Relaxed surfaces of WCoB (Pnma)

Miller indices refer to the conventional cell with roughly a = 5.7 Å, b = 3.2 Å, c = 6.6 Å. A slab's termination, or an adsorbate's site, needn't be the most stable one. Unless it was free, the lattice is the bulk crystal's, which may come from another functional.

A (210) slab with H2O added as an adsorbate (B16Co16H2OW16), relaxed in RPBE with the first 24 atoms held:
51
Lattice="6.6517 0 0 0 8.7106 0 0 0 22.4701" pbc="T T F"
B 2.499 2.245 6.23
B 0.827 6.6 6.23
W 1.207 4.335 6.482
W 2.119 8.691 6.482
Co 0.444 1.908 6.678
Co 2.881 6.263 6.678
Co 3.699 3.888 6.809
Co 6.279 8.244 6.809
B 5.744 3.471 7.143
B 4.233 7.826 7.143
W 4.475 1.448 7.193
W 5.503 5.803 7.193
B 0.825 0.416 8.305
B 2.501 4.771 8.305
W 2.174 2.416 8.534
W 1.152 6.771 8.534
Co 0.389 4.276 8.823
Co 2.937 8.631 8.823
Co 6.278 1.967 8.978
Co 3.699 6.322 8.978
W 4.5 3.849 9.302
W 5.478 8.204 9.302
B 4.173 1.499 9.504
B 5.805 5.854 9.504
B 0.844 2.858 10.464
B 2.481 7.217 10.466
W 1.174 0.507 10.671
W 2.152 4.865 10.666
Co 2.954 2.389 10.981
Co 0.371 6.743 10.989
Co 6.262 4.434 11.146
Co 3.717 0.086 11.166
W 5.501 1.922 11.437
W 4.48 6.306 11.439
B 4.152 3.937 11.66
B 5.827 8.296 11.668
B 2.422 0.885 12.817
W 1.155 2.909 12.771
B 0.903 5.24 12.825
W 2.172 7.256 12.77
Co 0.363 0.468 13.172
Co 2.951 4.82 13.158
Co 3.765 2.465 13.261
Co 6.213 6.808 13.293
W 5.445 4.379 13.479
W 4.525 8.704 13.564
B 5.828 2.126 13.732
B 4.153 6.44 13.741
O 3.979 0.313 15.788
H 3.874 1.281 15.875
H 3.088 8.644 15.909

A (210) slab with NH3 added as an adsorbate (B16Co16H3NW16), relaxed in RPBE with the first 24 atoms held:
52
Lattice="6.6517 0 0 0 8.7106 0 0 0 22.4701" pbc="T T F"
B 2.499 2.245 6.23
B 0.827 6.6 6.23
W 1.207 4.335 6.482
W 2.119 8.691 6.482
Co 0.444 1.908 6.678
Co 2.881 6.263 6.678
Co 3.699 3.888 6.809
Co 6.279 8.244 6.809
B 5.744 3.471 7.143
B 4.233 7.826 7.143
W 4.475 1.448 7.193
W 5.503 5.803 7.193
B 0.825 0.416 8.305
B 2.501 4.771 8.305
W 2.174 2.416 8.534
W 1.152 6.771 8.534
Co 0.389 4.276 8.823
Co 2.937 8.631 8.823
Co 6.278 1.967 8.978
Co 3.699 6.322 8.978
W 4.5 3.849 9.302
W 5.478 8.204 9.302
B 4.173 1.499 9.504
B 5.805 5.854 9.504
B 0.844 2.862 10.467
B 2.482 7.214 10.462
W 1.173 0.511 10.665
W 2.151 4.863 10.669
Co 2.954 2.389 10.993
Co 0.372 6.745 10.98
Co 3.716 0.081 11.144
Co 6.262 4.444 11.166
W 5.495 1.955 11.44
W 4.476 6.277 11.437
B 4.149 3.944 11.662
B 5.826 8.294 11.659
B 2.423 0.887 12.824
W 1.154 2.904 12.773
B 0.906 5.24 12.82
W 2.17 7.267 12.765
Co 0.377 0.467 13.157
Co 2.967 4.823 13.175
Co 3.761 2.454 13.299
Co 6.211 6.821 13.26
W 4.532 0.023 13.478
W 5.451 4.352 13.573
B 5.823 2.081 13.739
B 4.145 6.484 13.729
N 5.988 4.611 15.791
H 0.342 4.788 15.857
H 5.495 5.4 16.213
H 5.778 3.757 16.31
